Relaxed structures: Pnma CaTiO3(010) on I41/a SrZnF4(001)

1 cell of CaTiO3(010) on 1 of SrZnF4(001), with [001] along [100]; the film is strained by +1.2% and −0.3% in the plane and −0.1% along its normal. The learned potential PET-MAD placed the film on the substrate, for up to three pairs of terminations. DFT then relaxed up to 6 Å on each side of the interface, with the rest of the substrate held and the rest of the film rigid, and the same atoms of each slab alone.

The strained slab of Pnma CaTiO3(010) alone (10 Ca, 30 O and 10 Ti atoms), relaxed in r2SCAN+rVV10:
50
Lattice="5.4266 0 0 0 5.4266 0 0 0 30.72" pbc="T T F"
O 4.267 0.654 6.696
O 3.974 3.367 6.698
Ti 5.38 2.27 7.043
Ti 2.862 4.984 7.043
O 1.524 0.874 7.21
O 1.292 3.586 7.21
Ca 2.681 2.333 8.692
Ca 0.133 5.046 8.689
O 5.038 2.115 8.843
O 3.204 4.831 8.843
O 1.607 1.058 10.42
O 1.208 3.772 10.416
Ti 0.063 2.106 10.758
Ti 2.746 4.819 10.757
O 4.322 0.66 11.072
O 3.92 3.373 11.069
Ca 2.798 1.976 12.628
O 0.465 2.289 12.628
Ca 0.017 4.692 12.627
O 2.346 4.996 12.628
O 4.332 0.619 14.224
O 3.913 3.331 14.228
Ti 0.055 2.183 14.53
Ti 2.768 4.897 14.53
O 1.621 1.036 14.832
O 1.204 3.747 14.837
O 5.07 2.08 16.433
Ca 2.736 2.39 16.433
O 3.19 4.797 16.433
Ca 0.094 5.101 16.433
O 1.619 1.034 18.033
O 1.205 3.747 18.031
Ti 0.054 2.183 18.336
Ti 2.768 4.896 18.336
O 4.332 0.62 18.643
O 3.914 3.331 18.638
Ca 2.783 1.988 20.189
O 0.458 2.277 20.217
Ca 0.038 4.702 20.187
O 2.365 4.988 20.217
O 4.362 0.563 21.858
O 3.888 3.277 21.86
Ti 0.056 2.242 22.174
Ti 2.765 4.955 22.174
O 1.652 1.055 22.406
O 1.173 3.768 22.409
Ca 2.874 2.431 23.799
Ca 5.374 5.146 23.796
O 5.13 2.047 24.017
O 3.123 4.755 24.016

The interface (10 Ca, 28 F, 30 O, 7 Sr, 10 Ti and 7 Zn atoms), relaxed in r2SCAN+rVV10:
92
Lattice="5.4266 0 0 0 5.4266 0 0 0 51.2" pbc="T T F"
F 4.369 1.279 6.6
F 1.059 4.148 6.601
Zn 5.425 0 7.498
Sr 2.713 2.712 7.553
F 1.378 0.928 8.497
F 4.059 4.487 8.506
F 4.037 1.826 9.466
F 1.401 3.589 9.471
Zn 0 2.714 10.442
Sr 2.713 5.425 10.428
F 0.899 1.335 11.429
F 4.529 4.092 11.43
F 3.623 1.348 12.329
F 1.803 4.079 12.329
Sr 0 0 13.332
Zn 2.713 2.713 13.332
F 1.348 1.803 14.334
F 4.079 3.623 14.334
F 4.079 0.91 15.217
F 1.348 4.517 15.217
Zn 2.713 0 16.219
Sr 0 2.713 16.219
F 1.803 1.366 17.222
F 3.623 4.061 17.222
F 4.517 1.366 18.105
F 0.91 4.061 18.105
Zn 0 0 19.107
Sr 2.713 2.713 19.107
F 1.366 0.91 20.11
F 4.061 4.517 20.11
F 4.028 1.786 20.997
F 1.441 3.618 21.025
Zn 0.005 2.704 21.898
Sr 2.719 0.009 22.062
F 4.676 4.194 22.822
F 0.854 1.34 22.927
F 3.499 1.283 24.07
F 2.083 4.159 24.233
Sr 0.013 5.423 24.767
Zn 2.881 2.752 25.314
F 4.858 3.073 25.384
F 1.635 1.304 25.932
O 2.58 3.363 27.22
O 5.147 5.281 27.291
Ca 0.243 2.896 27.425
Ca 2.817 0.163 27.509
O 1.483 1.387 28.907
O 4.205 1.822 28.886
Ti 5.38 0.182 29.122
Ti 2.714 2.927 29.153
O 1.06 4.091 29.413
O 3.748 4.525 29.502
Ca 2.425 0.207 31.113
O 0.016 0.635 31.078
O 2.727 2.536 31.063
Ca 5.167 2.958 31.093
O 1.071 4.089 32.659
O 3.786 4.507 32.656
Ti 5.35 0.23 32.962
Ti 2.637 2.944 32.962
O 1.488 1.38 33.268
O 4.203 1.797 33.263
Ca 2.841 0.27 34.865
Ca 0.131 2.911 34.864
O 2.537 3.365 34.865
O 5.247 5.246 34.864
O 1.487 1.38 36.462
O 4.202 1.795 36.464
Ti 5.35 0.229 36.767
Ti 2.637 2.944 36.767
O 1.072 4.09 37.07
O 3.787 4.507 37.075
Ca 2.433 0.193 38.669
O 0.029 0.64 38.67
O 2.736 2.522 38.67
Ca 5.143 2.974 38.67
O 1.108 4.092 40.23
O 3.823 4.5 40.227
Ti 5.273 0.24 40.531
Ti 2.559 2.92 40.532
O 1.513 1.381 40.872
O 4.226 1.785 40.869
O 2.559 3.376 42.447
O 5.272 5.216 42.447
Ca 2.795 0.31 42.593
Ca 0.081 2.856 42.593
O 1.33 1.457 44.084
O 4.044 1.706 44.086
Ti 0.015 0.127 44.246
Ti 2.729 3.04 44.247
O 1.098 4.14 44.593
O 3.812 4.452 44.596

The strained slab of Pnma CaTiO3(010) alone (10 Ca, 30 O and 10 Ti atoms), relaxed in r2SCAN+rVV10:
50
Lattice="5.4266 0 0 0 5.4266 0 0 0 30.72" pbc="T T F"
O 2.505 3.305 6.698
O 5.218 5.292 6.698
Ca 2.898 0.122 6.917
Ca 0.186 3.047 6.917
O 1.524 1.34 8.303
O 4.237 1.831 8.304
Ti 5.416 0.229 8.545
Ti 2.703 2.937 8.544
O 1.022 4.06 8.863
O 3.735 4.538 8.863
Ca 2.438 0.207 10.533
O 0.022 0.636 10.493
O 2.732 2.534 10.492
Ca 5.151 2.963 10.534
O 1.075 4.087 12.08
O 3.79 4.506 12.077
Ti 5.355 0.229 12.383
Ti 2.641 2.943 12.383
O 1.492 1.378 12.689
O 4.207 1.796 12.684
Ca 2.845 0.268 14.286
Ca 0.135 2.91 14.286
O 2.541 3.364 14.286
O 5.251 5.245 14.286
O 1.492 1.379 15.883
O 4.206 1.794 15.886
Ti 5.354 0.228 16.189
Ti 2.641 2.942 16.188
O 1.076 4.089 16.491
O 3.791 4.506 16.496
Ca 2.437 0.192 18.091
O 0.033 0.639 18.091
O 2.74 2.52 18.091
Ca 5.147 2.973 18.091
O 3.827 4.499 19.648
O 1.113 4.091 19.651
Ti 5.277 0.238 19.952
Ti 2.563 2.919 19.953
O 1.517 1.38 20.293
O 4.23 1.784 20.29
O 2.564 3.374 21.868
O 5.276 5.214 21.868
Ca 2.799 0.308 22.014
Ca 0.085 2.855 22.014
O 1.335 1.456 23.505
O 4.048 1.705 23.507
Ti 0.019 0.126 23.667
Ti 2.733 3.039 23.669
O 1.102 4.139 24.014
O 3.816 4.451 24.017
